Relaxed surfaces of Ba10Ge7O3 (P-6m2)

Miller indices refer to the conventional cell with roughly a = 12.1 Å, c = 5.0 Å. A slab's termination, or an adsorbate's site, needn't be the most stable one. Unless it was free, the lattice is the bulk crystal's, which may come from another functional.

A (10-10) slab (10 Ba, 7 Ge and 3 O atoms, net moment 0.4 μB), relaxed in r2SCAN with the first 9 atoms held:
20
Lattice="5.0037 0 0 0 11.928 0 0 0 25.6312" pbc="T T F"
O 0 5.964 11.601
Ba 0 0 12.244
Ge 2.502 2.49 12.236
Ge 2.502 9.438 12.236
Ba 2.502 5.964 12.284
Ge 2.502 1.238 14.405
Ba 0 3.762 14.417
Ba 0 8.166 14.417
Ge 2.502 10.69 14.405
Ba 0 0 8.257
Ge 2.502 1.312 9.981
Ge 2.502 10.616 9.981
Ba 0 3.769 10.257
Ba 0 8.159 10.257
Ge 2.502 5.964 15.451
Ba 0 0 16.442
O 0 2.586 16.849
O 0 9.342 16.849
Ba 2.502 3.25 17.276
Ba 2.502 8.678 17.276

A (11-21) slab (30 Ba, 21 Ge and 9 O atoms, net moment 0.5 μB), relaxed in r2SCAN with the first 20 atoms held:
60
Lattice="12.935 0 0 -3.5641 12.4343 0 0 0 26.9416" pbc="T T F"
Ba 3.686 4.957 11.733
Ge 0.968 7.005 11.733
O 9.671 4.786 12.092
Ba 3.966 8.871 12.235
Ba 7.435 6.211 12.266
Ge 9.544 9.089 12.538
Ge 6.107 11.693 12.529
Ge 7.262 9.622 13.334
Ba 0 0 13.65
Ba 9.421 2.648 13.65
O 5.199 5.83 13.65
Ba -1.75 6.226 13.628
Ba -0.095 9.82 13.65
Ba 2.903 12.401 13.672
Ge 2.123 2.802 13.966
Ge 3.264 0.755 14.762
Ge -0.187 3.342 14.771
Ba 5.45 3.576 15.034
Ba 1.936 6.178 15.065
O 7.435 1.819 15.208
Ba 2.806 7.014 7.193
Ba 1.786 2.993 8.353
Ba 5.669 3.703 8.452
Ge 4.295 9.285 8.895
Ge 7.651 6.516 9.039
Ge 5.354 7.083 9.033
Ge 0.755 5.972 9.423
O 7.414 2.402 9.457
Ba 9.409 3.696 9.706
Ba 1.048 9.733 9.825
Ba 7.477 9.93 9.808
Ba 7.562 0.003 9.914
O 3.629 2.986 9.877
Ba 10.762 7.417 9.904
Ge 0.237 0.358 10.192
Ge -2.193 10.679 10.905
Ge 10.873 0.825 10.985
Ba 3.507 0.872 11.301
O 1.947 11.484 11.386
Ba -0.151 3.557 11.548
Ba 5.593 7.518 15.446
Ge 2.91 9.692 15.646
O -1.299 7.488 16.004
Ba 6.038 11.453 15.984
Ba 9.286 8.871 16.172
Ge 11.579 1.783 16.329
Ge -1.455 11.658 16.44
Ge 9.155 12.159 17.108
Ba 5.36 0.188 17.247
Ba -1.483 5.246 17.418
Ba 1.881 2.56 17.472
Ba 0.169 8.833 17.461
Ba 8.478 2.62 17.589
O 6.693 8.277 17.587
O 9.158 4.891 18.154
Ge 3.992 5.392 18.214
Ge 5.257 3.387 18.285
Ge 1.762 6.08 18.442
Ba 4.421 8.71 18.603
Ba 7.296 6.142 18.912

A (21-31) slab (40 Ba, 28 Ge and 12 O atoms, net moment 2.4 μB), relaxed in r2SCAN with the first 34 atoms held:
80
Lattice="12.935 0 0 -1.6285 15.4846 0 0 0 27.5723" pbc="T T F"
Ge 4.058 6.231 11.494
Ge 0.481 15.405 11.632
Ba 3.871 9.773 11.723
Ba 1.936 3.437 11.881
Ba 8.403 3.411 11.911
Ba 7.557 11.203 11.875
Ge 1.749 6.953 12.14
Ba 11.307 12.549 12.081
Ge 12.761 0.634 12.271
Ba 7.385 7.244 12.337
O 0.607 11.126 12.265
Ba 5.405 0.904 12.528
Ge 5.2 4.444 12.771
O 9.371 5.585 12.941
Ba 2.121 12.902 13.396
O 9.071 12.523 13.516
Ge 0.607 5.879 14.056
Ba 0.357 9.44 14.304
Ge 8.403 1.14 14.446
Ba 11.401 3.072 14.47
Ge 5.994 9.668 14.572
Ge 4.045 3.358 14.71
Ba 5.807 13.21 14.801
Ba 10.339 6.848 14.989
Ba 3.871 6.875 14.959
Ba 9.493 14.64 14.953
Ba 1.936 0.502 15.159
Ge 3.684 10.39 15.218
Ge 1.762 4.071 15.349
O 2.543 14.563 15.343
Ba 9.321 10.682 15.415
Ba 7.341 4.341 15.606
Ge 7.135 7.881 15.849
O 11.307 9.023 16.019
Ge 7.979 14.502 8.248
Ba 9.541 2.404 8.294
Ba 10.136 8.964 8.378
Ge 2.963 9.746 8.366
Ge 2.112 2.943 8.471
Ba 1.189 6.479 8.514
Ge 9.119 12.417 8.632
Ba 5.857 11.589 8.654
Ba 6.502 0.016 8.827
Ba 5.459 7.857 8.834
Ba 11.295 15.435 8.797
Ge 11.461 11.977 8.896
Ge -0.214 3.495 9.053
O 11.932 7.619 9.192
Ba 5.313 3.688 9.402
Ba 1.726 12.933 9.505
Ge 3.264 1.043 9.645
O 7.414 2.16 9.697
O 6.201 9.548 10.337
Ba 0.325 9.528 10.357
Ge 11.539 2.377 10.965
Ba 11.358 5.952 11.172
Ge 4.756 13.299 11.364
Ba 7.902 15.089 11.532
O 12.677 0.366 16.609
Ba 5.611 0.899 16.591
Ge 2.565 9.239 17.138
Ba 2.372 12.918 17.29
O -0.067 12.491 17.373
Ge 10.334 4.705 17.591
Ba 9.037 1.285 17.658
O 6.954 2.775 17.847
Ba 0.59 6.266 17.814
Ge 6.034 6.837 17.88
Ba -0.594 10.247 18.007
Ba 5.789 10.313 18.062
Ge 5.647 13.783 18.082
Ba -0.008 2.544 18.233
Ge 7.927 13.228 18.151
Ba 3.759 4.114 18.311
Ge 3.724 7.496 18.439
Ba 9.203 7.902 18.368
Ba 11.299 14.029 18.363
Ge 9.158 11.254 18.661
O 1.478 4.276 18.823
Ba 7.672 4.328 19.441

A (10-11) slab (30 Ba, 21 Ge and 9 O atoms, net moment 1.7 μB), relaxed in r2SCAN with the first 22 atoms held:
60
Lattice="11.928 0 0 5.964 11.4781 0 0 0 29.3096" pbc="T T F"
Ba 9.726 9.523 12.403
Ba 14.13 9.523 12.403
Ge 10.676 3.028 12.77
Ge 13.18 3.028 12.77
Ba 5.964 7.518 13.374
Ge 2.49 1.098 13.704
Ba 5.964 1.055 13.725
Ge 9.438 1.098 13.704
O 3.539 6.54 13.848
O 8.389 6.54 13.848
Ba 11.928 6.091 14.066
Ge 7.202 10.624 14.65
Ge 16.654 10.624 14.65
Ba 3.811 4.161 15
Ba 8.117 4.161 15
Ge 11.928 9.47 15.209
O 5.964 2.761 15.679
Ba 11.928 2.181 15.959
Ba 8.98 7.938 15.951
Ba 14.876 7.938 15.951
Ba 3.762 0.226 16.906
Ba 8.166 0.226 16.906
Ba 9.382 6.999 8.279
Ge 1.294 0.914 8.542
Ge 10.741 0.914 8.541
Ba 5.889 5.548 8.712
O 8.315 4.97 9.144
Ba 12.054 10.149 9.222
Ge 8.466 10.376 9.162
Ge 15.477 10.493 9.377
Ba 11.865 3.804 9.547
O 4.329 4.296 9.925
Ge 7.172 8.499 10.189
Ge 4.742 8.57 10.326
Ba 8.113 1.963 10.407
Ba 3.882 1.955 10.461
Ge 11.746 7.171 10.674
O 6.089 0.391 11.03
Ba 14.886 5.809 11.377
Ba 0.053 0.018 11.631
Ba 8.885 5.662 11.551
Ge 10.618 5.232 17.335
Ge 13.162 5.27 17.31
Ba 6.04 9.801 17.914
Ge 2.48 3.271 18.141
Ba 5.937 3.29 18.126
O 6.104 5.91 18.177
Ge 9.387 3.254 18.314
Ba 11.668 8.391 18.407
O 15.6 8.753 18.413
O 8.996 8.989 18.523
Ge 1.266 1.314 19.09
Ge 10.692 1.243 19.221
Ba 4.007 6.371 19.306
Ba 8.135 6.499 19.387
Ge 6.249 0.087 19.64
Ba 11.977 4.187 20.251
Ba 14.986 9.941 20.444
Ba 9.224 10.51 20.541
Ba 8.08 2.212 21.208
